Relaxed crystal structures

PbTiTeO6 (P-31c), relaxed in r2SCANh:
{"group": "P-31c", "cell": {"a": 5.201, "c": 10.739}, "sites": [["Pb", "2b", 0, 0, 0], ["Ti", "2c", "1/3", "2/3", 0.25], ["Te", "2d", "2/3", "1/3", 0.25], ["O", "12i", 0.0062, 0.3875, 0.65]]}

Al2TiO5 (Cmcm), relaxed in r2SCANh:
{"group": "Cmcm", "cell": {"a": 3.584, "b": 9.32, "c": 9.642}, "sites": [["Ti", "4c", 0, 0.184, 0.25], ["Al", "8f", 0, 0.1405, 0.5558], ["O", "4c", 0, 0.7636, 0.25], ["O", "8f", 0, 0.0446, 0.117], ["O", "8f", 0, 0.3123, 0.0668]]}

Ga2TiO5 (Cmcm), relaxed in r2SCANh:
{"group": "Cmcm", "cell": {"a": 3.608, "b": 9.775, "c": 9.964}, "sites": [["Ti", "4c", 0, 0.1783, 0.25], ["Ga", "8f", 0, 0.1375, 0.5578], ["O", "4c", 0, 0.7491, 0.25], ["O", "8f", 0, 0.046, 0.1186], ["O", "8f", 0, 0.3076, 0.0753]]}

TiTa2O7 (C2/m), relaxed in r2SCANh:
{"group": "C2/m", "cell": {"a": 20.375, "b": 3.763, "c": 11.966, "beta": 119.77}, "sites": [["Ti", "2a", 0, 0, 0], ["Ti", "4i", 0.9259, 0, 0.3689], ["Ta", "4i", 0.8221, 0, 0.0118], ["Ta", "4i", 0.1071, 0, 0.3651], ["Ta", "4i", 0.2926, 0, 0.3584], ["O", "2b", 0, 0.5, 0], ["O", "4i", 0.049, 0, 0.1966], ["O", "4i", 0.9016, 0, -0.0116], ["O", "4i", 0.8771, 0, 0.1969], ["O", "4i", 0.2466, 0, 0.1864], ["O", "4i", 0.2083, 0, 0.3808], ["O", "4i", 0.0268, 0, 0.4196], ["O", "4i", 0.7082, 0, -0.0003], ["O", "4i", 0.8246, 0, 0.4008], ["O", "4i", 0.402, 0, 0.3776], ["O", "4i", 0.3714, 0, 0.5781]]}

GaTiSbO6 (P42nm), relaxed in r2SCANh:
{"group": "P4_2nm", "cell": {"a": 4.585, "c": 9.025}, "sites": [["Ti", "2a", 0, 0, 0.01], ["Ga", "2a", 0, 0, 0.3415], ["Sb", "2a", 0, 0, 0.6742], ["O", "4c", 0.303, 0.303, 0.0084], ["O", "4c", 0.3054, 0.3054, 0.3424], ["O", "4c", 0.3052, 0.3052, 0.6727]]}

GaTiSbO6 (P-421m), relaxed in r2SCANh:
{"group": "P-42_1m", "cell": {"a": 4.588, "c": 9.075}, "sites": [["Ga", "2c", 0, 0.5, 0.0829], ["Sb", "2c", 0, 0.5, 0.4138], ["Ti", "2c", 0, 0.5, 0.7743], ["O", "4e", 0.302, 0.802, 0.085], ["O", "4e", 0.306, 0.806, 0.4178], ["O", "4e", 0.3029, 0.8029, 0.748]]}

GaTiTaO6 (P-421m), relaxed in r2SCANh:
{"group": "P-42_1m", "cell": {"a": 4.619, "c": 9.022}, "sites": [["Ga", "2c", 0, 0.5, 0.0803], ["Ta", "2c", 0, 0.5, 0.411], ["Ti", "2c", 0, 0.5, 0.771], ["O", "4e", 0.3015, 0.8015, 0.0865], ["O", "4e", 0.3037, 0.8037, 0.4182], ["O", "4e", 0.3006, 0.8006, 0.7472]]}

GaTi2SbO8 (P21/c), relaxed in r2SCANh:
{"group": "P2_1/c", "cell": {"a": 10.15, "b": 4.594, "c": 5.475, "beta": 96.05}, "sites": [["Ga", "2a", 0, 0, 0], ["Sb", "2d", 0.5, 0, 0.5], ["Ti", "4e", 0.2307, 0.0025, 0.7332], ["O", "4e", 0.0762, 0.3002, 0.2228], ["O", "4e", 0.3267, 0.3074, 0.9804], ["O", "4e", 0.5758, 0.3053, 0.7256], ["O", "4e", 0.8244, 0.3025, 0.4854]]}

GaTi2SbO8 (P2/m), relaxed in r2SCANh:
{"group": "P2/m", "cell": {"a": 9.221, "b": 2.995, "c": 4.6, "beta": 90.8}, "sites": [["Ga", "1a", 0, 0, 0], ["Sb", "1d", 0.5, 0, 0], ["Ti", "2n", 0.23, 0.5, 0.5169], ["O", "2m", 0.1543, 0, 0.3113], ["O", "2m", 0.6526, 0, 0.3026], ["O", "2n", 0.0965, 0.5, 0.8046], ["O", "2n", 0.402, 0.5, 0.1975]]}

GaTi2TaO8 (P2/m), relaxed in r2SCANh:
{"group": "P2/m", "cell": {"a": 9.254, "b": 2.992, "c": 4.608, "beta": 90.73}, "sites": [["Ga", "1a", 0, 0, 0], ["Ta", "1d", 0.5, 0, 0], ["Ti", "2n", 0.2288, 0.5, 0.5168], ["O", "2m", 0.1523, 0, 0.3102], ["O", "2m", 0.6546, 0, 0.3006], ["O", "2n", 0.0972, 0.5, 0.8055], ["O", "2n", 0.4033, 0.5, 0.1993]]}

GaTi2TaO8 (P21/m), relaxed in r2SCANh:
{"group": "P2_1/m", "cell": {"a": 9.227, "b": 5.959, "c": 4.613, "beta": 89.44}, "sites": [["Ga", "2a", 0, 0, 0], ["Ti", "2b", 0.5, 0, 0], ["Ta", "2e", 0.2435, 0.25, 0.5065], ["Ti", "2e", 0.2395, 0.75, 0.5137], ["O", "4f", 0.1532, -0.0019, 0.3062], ["O", "4f", 0.6516, 0.0009, 0.304], ["O", "2e", 0.0981, 0.25, 0.8087], ["O", "2e", 0.0988, 0.75, 0.7994], ["O", "2e", 0.4021, 0.25, 0.1942], ["O", "2e", 0.4051, 0.75, 0.1921]]}

GaTi2TaO8 (P2/c), relaxed in r2SCANh:
{"group": "P2/c", "cell": {"a": 9.147, "b": 5.529, "c": 4.922, "beta": 89.64}, "sites": [["Ga", "2e", 0, 0.1582, 0.25], ["Ta", "2f", 0.5, 0.1848, 0.25], ["Ti", "4g", 0.2314, 0.3315, 0.7475], ["O", "4g", 0.1359, 0.385, 0.4177], ["O", "4g", 0.636, 0.385, 0.427], ["O", "4g", 0.1148, 0.118, 0.9166], ["O", "4g", 0.6148, 0.1164, 0.9183]]}

GaTi2TaO8 (Pc), relaxed in r2SCANh:
{"group": "Pc", "cell": {"a": 9.134, "b": 5.529, "c": 4.921, "beta": 90.31}, "sites": [["Ga", "2a", 0, 0.1612, 0.25], ["Ta", "2a", 0.2548, 0.3156, 0.7463], ["Ti", "2a", 0.5226, 0.1715, 0.2433], ["Ti", "2a", 0.7703, 0.3328, 0.746], ["O", "2a", 0.1438, 0.3874, 0.4156], ["O", "2a", 0.6434, 0.3787, 0.4151], ["O", "2a", 0.1224, 0.1105, 0.9237], ["O", "2a", 0.6223, 0.1187, 0.913], ["O", "2a", 0.8704, 0.3867, 0.0763], ["O", "2a", 0.3736, 0.3827, 0.0777], ["O", "2a", 0.892, 0.1188, 0.5842], ["O", "2a", 0.3948, 0.116, 0.5708]]}

GaTi2SbO8 (P2/c), relaxed in r2SCANh:
{"group": "P2/c", "cell": {"a": 9.083, "b": 5.524, "c": 4.956, "beta": 90.27}, "sites": [["Ga", "2e", 0, 0.1535, 0.25], ["Sb", "2f", 0.5, 0.1706, 0.25], ["Ti", "4g", 0.2319, 0.3395, 0.7582], ["O", "4g", 0.1362, 0.3836, 0.4221], ["O", "4g", 0.6352, 0.3895, 0.4232], ["O", "4g", 0.1149, 0.12, 0.9185], ["O", "4g", 0.6152, 0.1122, 0.917]]}

GaTi2SbO8 (Immm), relaxed in r2SCANh:
{"group": "Immm", "cell": {"a": 6.503, "b": 6.501, "c": 5.959}, "sites": [["Ga", "2a", 0, 0, 0], ["Sb", "2c", 0.5, 0.5, 0], ["Ti", "4j", 0.5, 0, 0.2417], ["O", "4e", 0.3084, 0, 0], ["O", "4f", 0.194, 0.5, 0], ["O", "8l", 0, 0.1968, 0.2497]]}

GaTi4SbO12 (P2/m), relaxed in r2SCANh:
{"group": "P2/m", "cell": {"a": 13.839, "b": 2.985, "c": 4.595, "beta": 89.4}, "sites": [["Ga", "1a", 0, 0, 0], ["Sb", "1h", 0.5, 0.5, 0.5], ["Ti", "2n", 0.1539, 0.5, 0.5062], ["Ti", "2m", 0.3203, 0, 0.9857], ["O", "2m", 0.1029, 0, 0.3035], ["O", "2m", 0.2303, 0, 0.6925], ["O", "2m", 0.4345, 0, 0.3012], ["O", "2n", 0.0646, 0.5, 0.8001], ["O", "2n", 0.2701, 0.5, 0.1869], ["O", "2n", 0.3985, 0.5, 0.8008]]}

GaTi4SbO12 (Immm), relaxed in r2SCANh:
{"group": "Immm", "cell": {"a": 6.494, "b": 19.478, "c": 5.938}, "sites": [["Ga", "4g", 0, 0.333, 0], ["Sb", "4h", 0, 0.3332, 0.5], ["Ti", "2a", 0, 0, 0], ["Ti", "2c", 0.5, 0.5, 0], ["Ti", "4j", 0.5, 0, 0.2506], ["Ti", "8l", 0, 0.1661, 0.2584], ["O", "4e", 0.3054, 0, 0], ["O", "4f", 0.1945, 0.5, 0], ["O", "8l", 0, 0.0647, 0.2499], ["O", "8n", 0.3079, 0.3336, 0], ["O", "8n", 0.1942, 0.1665, 0], ["O", "8l", 0, 0.2674, 0.2496], ["O", "8l", 0, 0.399, 0.2496]]}

GaTi4SbO12 (Fdd2), relaxed in r2SCANh:
{"group": "Fdd2", "cell": {"a": 27.563, "b": 9.19, "c": 5.94}, "sites": [["Ga", "8a", 0, 0, -0.0013], ["Sb", "8a", 0, 0, 0.5024], ["Ti", "16b", 0.0835, 0.2463, 0.2382], ["Ti", "16b", 0.0837, 0.256, 0.7487], ["O", "16b", 0.0515, 0.1543, 0.0004], ["O", "16b", 0.0508, 0.1527, 0.4999], ["O", "16b", 0.0329, 0.9023, 0.2502], ["O", "16b", 0.0333, 0.9015, 0.7507], ["O", "16b", 0.1345, 0.0973, 0.2519], ["O", "16b", 0.1342, 0.0973, 0.7484]]}

GaTi4SbO12 (P21212), relaxed in r2SCANh:
{"group": "P2_12_12", "cell": {"a": 4.926, "b": 13.594, "c": 5.506}, "sites": [["Ga", "2a", 0, 0, 0.9274], ["Sb", "2b", 0, 0.5, 0.4054], ["Ti", "4c", -0.0106, 0.3327, 0.9186], ["Ti", "4c", 0.5054, 0.3328, 0.5876], ["O", "4c", 0.1733, 0.0922, 0.1393], ["O", "4c", 0.1677, 0.4229, 0.1325], ["O", "4c", 0.1693, 0.7578, 0.1305], ["O", "4c", 0.3279, 0.9103, 0.3649], ["O", "4c", 0.3334, 0.5779, 0.3644], ["O", "4c", 0.3325, 0.2427, 0.3714]]}
